Relaxed surfaces of CsK6Hf5Lu7O24 (C2/m)

Miller indices refer to the conventional cell with roughly a = 11.5 Å, b = 6.6 Å, c = 19.8 Å, beta = 89.2°. A slab's termination, or an adsorbate's site, needn't be the most stable one. Unless it was free, the lattice is the bulk crystal's, which may come from another functional.

A (001) slab (2 Cs, 10 Hf, 12 K, 14 Lu and 48 O atoms), relaxed in r2SCAN:
86
Lattice="6.6088 0 0 -0.055 11.4148 0 0 0 36.1792" pbc="T T F"
Cs -0.055 11.4 8.546
O 6.433 1.966 10.839
O 1.42 4.834 10.813
O 6.529 7.684 10.846
O 3.086 7.767 10.805
O 4.748 10.572 10.833
O 3.238 1.888 10.879
O 4.915 4.753 10.855
O 1.541 10.509 10.879
Hf 1.503 6.72 11.692
Lu 4.806 6.719 11.73
Hf 4.826 1.026 11.822
Lu 3.171 3.875 11.75
Hf 6.47 3.883 11.794
Hf 3.137 9.573 11.792
Lu 1.54 1.015 11.921
Lu 6.457 9.569 11.911
O 3.048 5.845 12.841
O 3.293 0.023 12.949
O 4.897 2.85 12.917
O 6.564 5.754 12.876
O 1.585 8.555 12.912
O 6.371 0.131 12.974
O 1.445 2.981 12.972
O 4.7 8.668 12.954
K 1.529 4.845 14.92
K 6.441 7.639 14.946
K 3.141 7.66 14.924
K 3.191 2.003 14.973
K 6.467 1.989 14.974
K 4.759 10.529 14.978
O 4.826 1.024 16.962
O 1.525 1.129 16.997
O 3.072 3.823 16.994
O 6.561 3.822 16.997
O 1.496 6.729 16.953
O 4.8 6.834 16.992
O 3.228 9.53 17.003
O 6.347 9.53 16.995
Lu 3.178 0.072 18.095
Lu 6.485 0.069 18.091
Hf 1.514 2.925 18.09
Lu 4.818 2.925 18.09
Lu 3.152 5.781 18.088
Lu 6.458 5.779 18.084
Lu 1.486 8.633 18.09
Hf 4.791 8.633 18.09
O 3.075 2.029 19.183
O 6.564 2.027 19.185
O 1.502 4.722 19.182
O 4.81 4.827 19.218
O 3.234 7.736 19.184
O 6.354 7.735 19.177
O 4.781 10.431 19.187
O 1.476 10.536 19.226
K 6.446 3.848 21.207
K 3.169 3.861 21.205
K 4.823 6.736 21.201
K 3.141 9.627 21.234
K 1.498 1.006 21.26
K 6.44 9.606 21.255
O 1.583 2.87 23.207
O 3.265 5.72 23.205
O 6.344 5.827 23.231
O 4.882 8.598 23.225
O 6.588 0.006 23.338
O 3.072 0.096 23.303
O 4.74 3 23.263
O 1.387 8.71 23.267
Lu 1.488 4.835 24.258
Lu 3.124 7.696 24.268
Hf 3.166 1.968 24.385
Lu 6.466 1.975 24.429
Hf 4.811 4.824 24.357
Hf 6.445 7.692 24.387
Lu 4.775 10.547 24.45
Hf 1.469 10.545 24.487
O 4.721 1.098 25.324
O 3.203 3.884 25.34
O 6.398 3.963 25.3
O 4.833 6.694 25.346
O 1.432 6.756 25.3
O 3.052 9.581 25.333
O 1.608 1.016 25.366
O 6.495 9.498 25.374
Cs 3.027 5.865 27.633

A (112) slab (3 Cs, 15 Hf, 18 K, 21 Lu and 72 O atoms), relaxed in r2SCAN with the first 43 atoms held:
129
Lattice="6.6088 0 0 -0.1942 22.7829 0 0 0 29.8963" pbc="T T F"
O 6.488 6.941 13.15
O 3.304 7.026 13.187
Hf 4.89 8.248 13.539
Lu 1.596 8.319 13.509
O 3.338 14.236 13.471
O 6.458 14.231 13.474
K 4.888 11.955 13.609
O -0.158 21.517 13.589
O 6.435 9.691 13.738
Lu 1.596 15.627 13.711
Hf 4.901 15.627 13.711
O 3.367 21.563 13.684
O 3.35 9.737 13.834
K 4.913 19.299 13.813
Lu 1.791 0.153 13.913
Hf 5.105 0.223 13.884
O 3.343 17.023 13.949
O -0.146 17.018 13.951
O 0.083 1.445 14.235
O 3.508 1.53 14.272
O 4.845 8.356 15.636
O 1.673 8.428 15.677
O 4.911 15.564 15.815
O 1.605 15.584 15.925
O 5.024 0.131 16.042
Lu -0.04 9.728 15.985
Hf 3.255 9.672 16.014
K -0.042 13.381 16.09
K 3.249 13.367 16.091
O 1.897 0.147 16.173
Cs 0.055 5.647 16.191
O 4.822 11.148 16.209
Lu -0.042 17.039 16.191
Lu 3.262 17.039 16.191
O 1.694 11.164 16.34
K -0.042 20.697 16.292
K 3.276 20.71 16.292
Lu 0.15 1.567 16.398
Hf 3.464 1.623 16.369
O 4.919 18.494 16.458
O 1.613 18.513 16.567
O 1.874 2.939 16.746
O 5.046 2.867 16.705
O 0.06 4.828 7.72
K 1.537 9.185 8.012
K 1.597 16.448 8.3
O 3.187 4.4 8.407
Lu 4.895 5.693 8.452
O 0.053 11.513 8.487
O 3.124 11.498 8.52
Hf 1.625 5.557 8.633
O 3.071 7.077 8.709
O 0.066 18.797 8.704
Lu 4.893 12.736 8.755
Hf 1.59 12.74 8.894
O 3.09 18.715 8.906
O 0.007 7.203 9.007
O 0.04 14.198 8.992
O 3.139 14.195 8.979
Lu 4.877 19.978 9.042
Hf 1.591 20.043 9.158
O 3.175 21.378 9.249
O -0.03 21.442 9.391
O 4.957 5.684 10.598
O 1.502 5.591 10.662
Cs 3.44 2.893 10.929
O 1.592 12.736 10.881
O 4.891 12.773 10.888
Hf 6.532 6.949 10.986
Lu 3.241 6.982 10.981
K -0.073 10.464 11.012
K 3.234 10.478 11.029
Lu -0.069 14.257 11.181
Lu 3.253 14.271 11.173
O 1.513 20.068 11.158
O 4.965 20.09 11.195
O 1.524 8.383 11.312
K -0.056 17.799 11.259
O 4.943 8.404 11.43
K 3.206 17.835 11.366
Hf -0.076 21.627 11.395
Lu 3.252 21.586 11.403
O 1.59 15.668 11.517
O 4.897 15.701 11.619
O 1.714 0.042 11.747
O 5.152 0.131 11.79
O 3.2 9.78 18.163
O 0.031 9.877 18.195
Hf 1.626 11.059 18.485
Lu 4.91 11.112 18.466
K 1.649 14.908 18.499
O 0.063 17.087 18.469
O 3.176 17.086 18.471
O 3.378 1.566 18.565
O 0.271 1.613 18.659
O 3.171 12.569 18.671
O 0.044 12.654 18.671
Hf 1.618 18.464 18.687
Lu 4.925 18.453 18.685
K 1.624 22.196 18.757
Lu 5.113 2.942 18.871
Hf 1.838 2.996 18.853
O 0.058 19.892 18.885
O 3.182 19.886 18.89
O 0.24 4.394 19.135
O 3.409 4.296 19.197
O 1.548 11.346 20.55
O 5.003 11.404 20.638
Hf -0.053 12.797 20.649
Lu 3.282 12.78 20.759
O 1.623 18.472 20.799
Cs 3.406 8.11 20.851
O 4.928 18.518 20.899
O 1.766 2.912 20.956
Lu -0.046 20.09 21.011
Lu 3.29 20.076 21.013
Hf 0.132 4.59 21.117
O 1.516 14.064 21.069
O 5.033 14.076 21.074
O 5.249 3.01 21.156
K -0.059 16.342 21.206
K 3.328 16.347 21.16
Lu 3.467 4.447 21.276
O 1.628 21.387 21.34
K 0.155 0.811 21.436
K 3.534 0.754 21.415
O 4.924 21.374 21.409
O 5.178 5.72 21.478
O 1.724 5.564 21.762

A (10-1) slab (3 Cs, 15 Hf, 18 K, 21 Lu and 72 O atoms), relaxed in r2SCAN with the first 43 atoms held:
129
Lattice="6.5812 0 0 0 23.0233 0 0 0 29.5575" pbc="T T F"
O 1.641 5.773 13.119
O 4.94 5.773 13.119
O 1.737 13.033 13.253
O 4.844 13.033 13.253
Hf 3.291 7.041 13.406
Hf 0 7.05 13.397
K 3.291 10.766 13.416
O 1.663 20.416 13.398
O 4.918 20.416 13.398
Cs 3.291 2.925 13.471
O 1.663 8.457 13.544
O 4.918 8.457 13.544
Lu 0 14.437 13.471
Hf 3.291 14.437 13.471
K 3.291 18.108 13.526
Hf 0 21.823 13.545
Hf 3.291 21.832 13.536
O 1.737 15.84 13.69
O 4.844 15.84 13.69
O 1.641 0.077 13.824
O 4.94 0.077 13.824
O 0 7.194 15.432
O 3.291 7.21 15.433
O 3.291 14.419 15.577
O 0 14.438 15.692
O 0 21.726 15.705
O 3.291 21.748 15.657
Lu 1.642 8.562 15.821
Lu 4.939 8.562 15.821
K 1.644 12.225 15.899
K 4.937 12.225 15.899
Lu 1.645 15.899 15.936
Lu 4.936 15.899 15.936
Lu 1.648 0.213 16.05
Lu 4.933 0.213 16.05
K 1.646 19.573 15.972
K 4.935 19.573 15.972
O 0 10.05 16.214
O 3.291 10.072 16.166
O 3.291 17.36 16.179
O 0 17.38 16.294
O 0 1.565 16.438
O 3.291 1.581 16.439
K 0 7.811 7.962
O 1.637 2.919 8.2
O 4.945 2.919 8.2
K 0 14.965 8.167
O 1.527 10.111 8.365
O 5.054 10.111 8.365
O 1.623 17.534 8.475
O 4.958 17.534 8.475
Hf 3.291 4.037 8.608
Hf 0 4.088 8.627
O 1.615 5.498 8.637
O 4.966 5.498 8.637
Lu 3.291 11.369 8.594
Hf 0 11.372 8.737
O 1.541 12.83 8.758
O 5.04 12.83 8.758
Hf 3.291 18.717 8.824
Hf 0 18.773 8.819
Cs 0 0.364 8.86
O 1.656 20.107 8.896
O 4.925 20.107 8.896
O 3.291 4.202 10.539
O 0 4.203 10.553
O 0 11.436 10.715
O 3.291 11.475 10.713
O 3.291 18.719 10.781
O 0 18.756 10.757
Lu 1.646 5.677 10.903
Lu 4.935 5.677 10.903
K 1.643 9.222 10.961
K 4.938 9.222 10.961
Lu 1.657 12.978 10.996
Lu 4.924 12.978 10.996
K 1.62 16.508 11.073
K 4.961 16.508 11.073
Lu 1.645 20.356 11.149
Lu 4.936 20.356 11.149
O 0 7.105 11.201
O 3.291 7.087 11.245
O 0 14.41 11.207
O 3.291 14.438 11.327
O 3.291 21.637 11.447
O 0 21.656 11.447
O 1.647 8.706 18.035
O 4.934 8.706 18.035
O 1.555 15.937 18.15
O 5.026 15.937 18.15
O 1.613 0.205 18.261
O 4.969 0.205 18.261
K 0 13.734 18.314
Hf 0 9.962 18.369
Hf 3.291 9.958 18.356
O 1.625 11.409 18.42
O 4.956 11.409 18.42
Hf 0 17.316 18.445
Lu 3.291 17.293 18.448
Hf 3.291 1.603 18.549
Hf 0 1.655 18.533
K 0 21.099 18.484
O 1.556 18.741 18.591
O 5.025 18.741 18.591
O 1.658 2.893 18.781
O 4.923 2.893 18.781
Cs 0 5.917 18.819
O 0 10.228 20.347
O 3.291 10.226 20.309
O 0 17.33 20.51
O 0 1.432 20.607
O 3.291 1.395 20.55
Lu 1.658 11.696 20.582
Lu 4.924 11.696 20.582
O 3.291 17.38 20.613
Lu 1.663 18.953 20.731
Lu 4.918 18.953 20.731
O 0 13.069 20.802
Lu 1.645 3.097 20.971
Lu 4.937 3.097 20.971
O 3.291 13.008 21.018
O 0 20.243 21.021
O 0 4.306 21.123
K 1.688 15.167 21.06
K 4.893 15.167 21.06
O 3.291 20.225 21.116
K 1.686 22.44 21.099
K 4.895 22.44 21.099
O 3.291 4.024 21.696

A (20-1) slab (2 Cs, 10 Hf, 12 K, 14 Lu and 48 O atoms), relaxed in r2SCAN with the first 31 atoms held:
86
Lattice="6.5812 0 0 -3.2906 20.6938 0 0 0 28.0952" pbc="T T F"
O 3.291 17.728 11.915
O 1.663 7.022 12.141
O 4.918 7.022 12.141
K 3.291 9.295 12.566
Lu -1.642 19.113 12.611
Lu 1.642 19.113 12.611
O -1.737 11.536 12.947
O 1.737 11.536 12.947
O 0 20.348 13.314
O 3.291 20.333 13.31
Lu 0 12.847 13.494
Hf 3.291 12.847 13.494
O 0 5.346 13.674
O 3.291 5.362 13.678
O -1.737 14.158 14.04
O 1.737 14.158 14.04
Lu 1.642 6.582 14.377
Lu 4.939 6.582 14.377
K 3.291 16.4 14.422
O -1.663 18.672 14.847
O 1.663 18.672 14.847
O 0 7.934 15.113
O 3.291 7.967 15.072
K 1.644 10.121 15.326
K 4.937 10.121 15.326
Hf 0 20.003 15.325
Hf 3.291 20.015 15.318
O 3.291 12.328 15.534
O 0 12.319 15.651
O 1.649 0.484 15.9
O 4.932 0.484 15.9
O 0 3.981 8.041
O 3.291 3.615 8.535
Lu 1.646 4.766 8.914
Lu 4.935 4.766 8.914
O -1.665 17.154 9.377
O 1.665 17.154 9.377
O 3.291 6.335 9.623
K 1.604 8.442 9.645
K 4.977 8.442 9.645
O 0 6.349 9.681
Hf 0 18.19 9.962
Hf 3.291 18.22 9.981
O 0 10.617 10.187
O 3.291 10.571 10.29
O -1.628 19.513 10.437
O 1.628 19.513 10.437
Cs 3.291 1.705 10.701
Lu -1.627 11.791 10.822
Lu 1.627 11.791 10.822
O 1.64 4.513 11.103
O 4.941 4.513 11.103
O 0 13.264 11.341
O 3.291 13.299 11.446
K -1.616 15.358 11.379
K 1.616 15.358 11.379
Hf 0 5.722 11.587
Hf 3.291 5.705 11.586
O 0 17.68 11.851
Cs 0 3.187 16.028
Lu -1.654 13.645 16.247
Lu 1.654 13.645 16.247
O 1.658 6.249 16.644
O 4.923 6.249 16.644
O 3.291 15.039 16.845
O 0 15.078 16.855
Hf 0 7.502 17.02
Hf 3.291 7.548 17.013
K -1.638 17.301 17.092
K 1.638 17.301 17.092
O 0 19.276 17.207
O 3.291 19.375 17.397
O 1.624 8.661 17.598
O 4.957 8.661 17.598
Lu 1.621 0.092 18.084
Lu 4.96 0.092 18.084
O 0 1.291 18.509
K 0 11.064 18.549
O -1.54 13.306 18.454
O 1.54 13.306 18.454
Hf 0 14.726 18.803
Lu 3.291 14.701 18.938
O 3.291 0.147 19.364
O -1.528 15.881 19.436
O 1.528 15.881 19.436
K 0 18.127 20.195

A (113) slab (3 Cs, 15 Hf, 18 K, 21 Lu and 72 O atoms), relaxed in r2SCAN with the first 45 atoms held:
129
Lattice="6.6088 0 0 3.1377 26.0826 0 0 0 29.3744" pbc="T T F"
K 3.18 11.078 12.522
K 6.498 11.092 12.519
O 1.524 5.949 13.03
O 4.827 5.989 13.134
Lu 3.18 7.468 13.119
Lu 6.484 7.468 13.119
O 1.532 8.947 13.104
O 4.835 8.987 13.208
K 6.471 3.845 13.719
K 3.18 3.858 13.716
O 6.396 15.085 14.045
O 3.312 15.149 14.13
Lu 8.151 16.539 14.094
Hf 4.856 16.603 14.051
O 6.442 17.87 14.164
O 3.259 17.96 14.184
O 4.596 24.921 14.225
Hf 6.477 0.202 14.346
Lu 3.182 0.251 14.307
O 1.435 1.688 14.257
O 8.033 24.999 14.252
O 4.916 1.729 14.383
K 4.858 12.951 14.687
O 3.283 7.915 15.314
O 6.403 7.911 15.317
Lu 1.541 9.326 15.285
Hf 4.846 9.326 15.285
O 3.288 10.741 15.253
O 6.408 10.737 15.257
Cs 6.415 22.367 15.285
K 4.833 5.701 15.883
O 4.775 16.923 16.188
Hf 3.215 18.449 16.225
O 8.256 16.964 16.313
Lu 6.509 18.4 16.264
O 4.796 19.735 16.319
O 8.233 19.814 16.345
O 6.433 0.691 16.386
O 3.249 0.782 16.406
O 6.38 3.503 16.44
Hf 4.835 2.049 16.519
Lu 1.541 2.112 16.477
O 3.295 3.566 16.526
K 3.221 14.807 16.852
K 6.512 14.794 16.855
K 6.337 6.904 8.08
O 4.853 5.026 8.814
O 1.513 2.166 8.927
O 4.781 2.161 8.869
O 1.442 5.112 8.897
Lu 3.167 3.563 8.956
Lu 6.436 3.485 9.058
K 3.172 0.035 9.194
K 6.408 0.05 9.181
O 6.634 11.509 9.732
O 3.13 14.153 9.785
O 4.747 21.384 9.811
O 3.054 11.474 9.943
Lu 4.837 12.745 9.864
O 6.537 14.241 9.921
O 7.832 23.998 9.919
Hf 1.545 12.83 9.959
K 1.678 9.175 10.119
O 7.897 21.278 10.133
Lu 3.001 22.554 10.088
O 4.699 24.139 10.099
Hf 6.338 22.456 10.262
Hf 1.517 5.614 10.913
Lu 4.802 5.623 10.917
O 3.073 7.005 10.944
O 6.567 7.018 10.87
O 3.074 4.172 11.011
O 6.559 4.167 11.079
Cs 3.043 18.973 11.098
K 1.554 1.921 11.583
O 8.081 13.22 11.913
O 4.916 13.252 11.946
Lu 3.202 14.767 11.88
Hf 6.481 14.805 11.872
O 8.078 16.042 11.97
O 4.909 16.129 11.996
O 3.059 23.131 12.093
Lu 7.965 24.521 12.129
O 6.201 25.864 12.113
O 6.23 23.046 12.168
Hf 4.632 24.464 12.161
O 9.701 25.934 12.199
O 4.853 9.668 17.375
O 1.552 9.717 17.475
Lu 3.214 11.142 17.497
Lu 6.496 11.13 17.507
O 1.551 12.717 17.496
O 4.863 12.679 17.493
K 6.545 7.578 17.976
K 3.194 7.633 18.065
O 3.126 18.785 18.337
O 6.595 21.684 18.299
Hf 8.195 20.266 18.411
O 6.633 18.839 18.502
Lu 4.852 20.203 18.45
O 3.163 21.578 18.464
O 4.788 2.537 18.57
O 1.619 2.627 18.596
O 1.623 5.449 18.629
O 4.784 5.422 18.602
Hf 3.216 3.869 18.691
Lu 6.494 3.904 18.682
K 8.335 16.705 19.24
Hf 8.167 13.104 19.438
Cs 3.144 25.842 19.523
O 3.11 11.682 19.644
Lu 4.865 13.141 19.564
O 3.098 14.413 19.571
O 6.639 14.427 19.555
O 6.616 11.686 19.654
Hf 6.488 22.391 20.176
O 4.898 23.534 20.323
O 8.055 20.701 20.432
Lu 3.215 22.207 20.456
O 3.167 4.448 20.634
Hf 1.549 5.862 20.58
O 6.659 7.221 20.573
O 5.053 20.854 20.599
O 8.096 23.443 20.636
Lu 4.87 5.952 20.678
K 1.549 9.539 20.689
O 6.573 4.54 20.77
O 3.071 7.178 20.798
K 6.464 18.936 21.302

A (112) slab (3 Cs, 15 Hf, 18 K, 21 Lu and 72 O atoms), relaxed in r2SCAN with the first 63 atoms held:
129
Lattice="6.6088 0 0 -0.1942 22.7829 0 0 0 31.6228" pbc="T T F"
O 6.433 1.293 12.711
O 3.249 1.378 12.748
O 3.283 8.589 13.032
O 6.403 8.584 13.035
Hf 4.835 2.601 13.1
Lu 1.541 2.671 13.071
O 6.396 15.87 13.15
K 4.833 6.307 13.171
O 3.312 15.916 13.246
O 6.38 4.043 13.299
Lu 1.541 9.98 13.273
Hf 4.846 9.98 13.273
O 3.295 4.089 13.395
K 4.858 13.652 13.375
Hf 4.856 17.358 13.445
O 3.288 11.375 13.51
O 6.408 11.371 13.513
Lu 1.542 17.288 13.475
O 6.442 18.581 13.797
O 3.259 18.666 13.834
O 4.79 2.709 15.197
O 1.618 2.781 15.239
O 4.856 9.917 15.376
Lu 6.514 4.081 15.546
O 1.55 9.937 15.486
Hf 3.2 4.025 15.575
O 4.775 17.267 15.604
K 3.194 7.72 15.652
K 6.512 7.734 15.652
O 1.647 17.283 15.734
Cs 0 0 15.753
O 4.767 5.5 15.771
Lu -0.097 11.391 15.753
Lu 3.207 11.391 15.753
O 1.639 5.516 15.902
K -0.097 15.049 15.853
K 3.221 15.063 15.853
Hf 3.215 18.758 15.93
O 4.864 12.846 16.019
Lu -0.099 18.702 15.959
O 1.558 12.866 16.129
O 4.796 20.002 16.266
O 1.624 20.074 16.308
O 3.156 4.117 17.671
O -0.028 4.202 17.708
Lu 4.873 5.495 18.03
O 0.007 11.412 17.992
O 3.126 11.408 17.995
Hf 1.558 5.425 18.06
K 1.556 9.131 18.13
O 3.119 18.694 18.11
Hf 1.569 12.803 18.233
Lu 4.873 12.803 18.233
O 0.035 18.74 18.206
O 3.103 6.867 18.259
K 1.581 16.476 18.335
O 0.018 6.913 18.355
Lu 4.874 20.112 18.435
Hf 1.579 20.182 18.405
O 0.011 14.199 18.47
O 3.131 14.194 18.473
O 3.165 21.405 18.757
O -0.018 21.49 18.794
K 1.513 11.092 7.843
O 0.024 13.124 8.233
O 3.026 13.042 8.429
Lu 4.826 14.312 8.631
Hf 1.533 14.417 8.747
O 3.126 15.705 8.802
O -0.082 15.765 8.948
O 4.937 0.151 10.094
O 1.287 22.764 10.399
O 1.541 7.11 10.491
Lu 3.199 1.232 10.643
K 3.123 4.902 10.595
K 6.501 4.862 10.565
O 4.835 7.087 10.576
Hf 6.531 1.118 10.732
O 1.466 14.403 10.725
O 1.43 2.685 10.761
O 4.91 14.423 10.754
Lu 3.18 8.395 10.913
Lu 6.504 8.379 10.918
K -0.103 12.106 10.901
K 3.163 12.119 10.946
O 4.881 2.767 10.982
O 1.533 9.957 10.981
Lu 3.201 15.932 10.997
Hf -0.136 15.975 10.992
Cs 2.982 20.284 11.034
O 4.845 9.981 11.145
O 1.464 17.171 11.283
O 4.906 17.253 11.325
O 1.514 5.492 20.146
O 4.949 5.573 20.193
O 1.572 12.709 20.31
O 4.879 12.74 20.406
Lu 3.219 6.822 20.55
O 1.531 20.069 20.496
Hf 6.546 6.788 20.556
K 3.262 10.619 20.597
K -0.081 10.657 20.716
O 4.983 20.157 20.699
Cs 3.392 2.596 20.829
O 1.502 8.305 20.758
O 4.961 8.327 20.795
Lu -0.078 14.176 20.776
Lu 3.221 14.158 20.786
Hf -0.119 21.711 20.768
Lu 3.216 21.591 20.859
O 5.125 0.072 21.081
O 1.577 15.622 21.079
O 4.876 15.683 21.098
K 3.253 17.992 21.115
K -0.064 18.037 21.157
O 1.481 22.701 21.361
O 6.499 6.938 22.557
O 3.297 7.005 22.704
Hf 4.878 8.359 22.795
Lu 1.593 8.419 22.909
O 6.409 14.122 22.94
O 3.376 9.669 23.045
O 3.348 14.126 22.957
Hf 4.877 15.652 23.099
Lu 1.574 15.569 23.233
O 6.407 9.576 23.266
O 3.301 16.8 23.453
O 6.453 16.784 23.492
K 4.869 11.99 23.656

A (113) slab (3 Cs, 15 Hf, 18 K, 21 Lu and 72 O atoms), relaxed in r2SCAN with the first 43 atoms held:
129
Lattice="6.6088 0 0 3.1377 26.0826 0 0 0 28.8114" pbc="T T F"
K 1.556 9.416 12.522
O 8.107 20.639 12.827
Lu 3.233 22.116 12.903
Hf 6.547 22.165 12.864
O 3.156 4.407 13.025
O 6.581 4.497 13.045
O 4.979 20.679 12.952
O 4.956 23.529 12.985
O 8.128 23.45 12.958
Lu 4.873 5.828 13.116
O 3.103 7.218 13.08
Hf 1.558 5.765 13.158
O 6.627 7.282 13.165
K 3.235 18.509 13.494
K 6.553 18.523 13.491
O 8.188 13.38 14.002
O 4.882 13.42 14.106
Lu 3.235 14.899 14.091
Lu 6.539 14.899 14.091
O 8.196 16.378 14.076
O 4.89 16.418 14.18
K 3.235 11.289 14.687
K 6.526 11.275 14.69
O 6.451 22.516 15.016
Hf 4.911 24.033 15.023
O 3.367 22.58 15.102
Lu 8.206 23.97 15.065
O 6.497 25.301 15.136
O 1.513 6.269 15.197
O 4.95 6.347 15.224
O 1.49 9.119 15.229
O 3.314 25.391 15.156
Hf 6.532 7.633 15.317
Lu 3.237 7.682 15.278
O 4.971 9.159 15.354
K 4.913 20.381 15.659
O 3.343 18.172 16.225
O 6.463 18.168 16.228
Cs 3.332 3.715 16.257
O 3.338 15.345 16.285
O 6.458 15.341 16.289
Hf 4.901 16.757 16.257
Lu 8.205 16.757 16.257
K 4.813 5.365 7.881
O 3.34 1.143 8.247
O 6.339 3.554 8.654
O 4.776 19.531 8.667
O 8.278 19.608 8.749
Lu 1.563 2.134 8.761
O 4.78 16.837 8.77
O 8.273 16.85 8.776
Lu 6.519 18.222 8.793
O 3.252 3.774 8.919
Hf 3.247 18.192 8.95
O 6.467 0.877 9.003
Hf 4.91 2.034 8.973
K 3.244 14.661 8.994
K 6.471 14.699 9.061
O 4.873 12.563 9.746
O 4.874 9.663 9.758
O 1.568 12.622 9.834
O 1.565 9.674 9.857
Lu 3.238 11.024 9.918
Lu 6.509 11.033 9.912
K 3.221 7.586 10.347
K 6.486 7.61 10.373
Lu 4.895 20.345 10.671
Hf 8.169 20.363 10.67
O 1.624 2.662 10.829
O 6.623 18.846 10.801
O 3.155 21.575 10.79
O 6.606 21.671 10.831
O 4.769 2.594 10.913
Hf 3.186 3.984 10.929
Lu 6.519 3.997 10.934
O 4.802 5.464 10.883
O 3.15 18.748 10.852
O 1.609 5.502 11.032
K 8.126 16.594 11.423
Hf 1.574 13.044 11.901
Lu 4.875 13.053 11.899
O 3.127 14.419 11.869
O 6.623 14.419 11.87
Cs 3.239 26.031 11.874
O 3.135 11.588 11.976
O 6.615 11.592 11.97
K 4.922 13.268 16.791
O 5.158 1.206 17.21
O 4.843 24.382 17.161
Lu 6.563 25.816 17.247
Hf 3.291 25.851 17.216
O 1.732 1.139 17.288
O 3.324 10.997 17.35
O 8.309 24.433 17.281
O 6.464 8.072 17.38
O 3.328 8.167 17.418
O 6.464 10.909 17.393
Lu 1.581 9.433 17.518
Hf 4.906 9.446 17.507
K 6.585 22.28 17.842
K 3.255 22.299 17.857
O 4.908 17.072 18.349
O 8.21 17.14 18.409
O 4.912 20.136 18.408
Lu 3.262 18.598 18.482
Lu 6.551 18.593 18.49
O 8.212 20.149 18.452
Hf 5.093 1.704 19.14
O 3.573 3.023 19.147
O 0.051 0.187 19.24
K 6.621 15.133 19.175
Lu 1.803 1.727 19.307
Cs 5.402 5.517 19.314
Hf 3.224 11.569 19.262
K 3.229 15.177 19.322
O 4.812 10.109 19.444
Lu 6.566 11.546 19.408
O 1.698 12.886 19.435
O 4.804 12.866 19.446
O 3.578 0.32 19.458
O 1.694 10.194 19.53
O 6.627 2.9 19.647
Hf 8.214 20.545 20.408
Lu 4.91 20.64 20.494
O 3.117 21.903 20.507
O 6.704 21.91 20.467
K 8.251 24.206 20.476
O 3.204 19.186 20.559
O 6.616 19.192 20.571
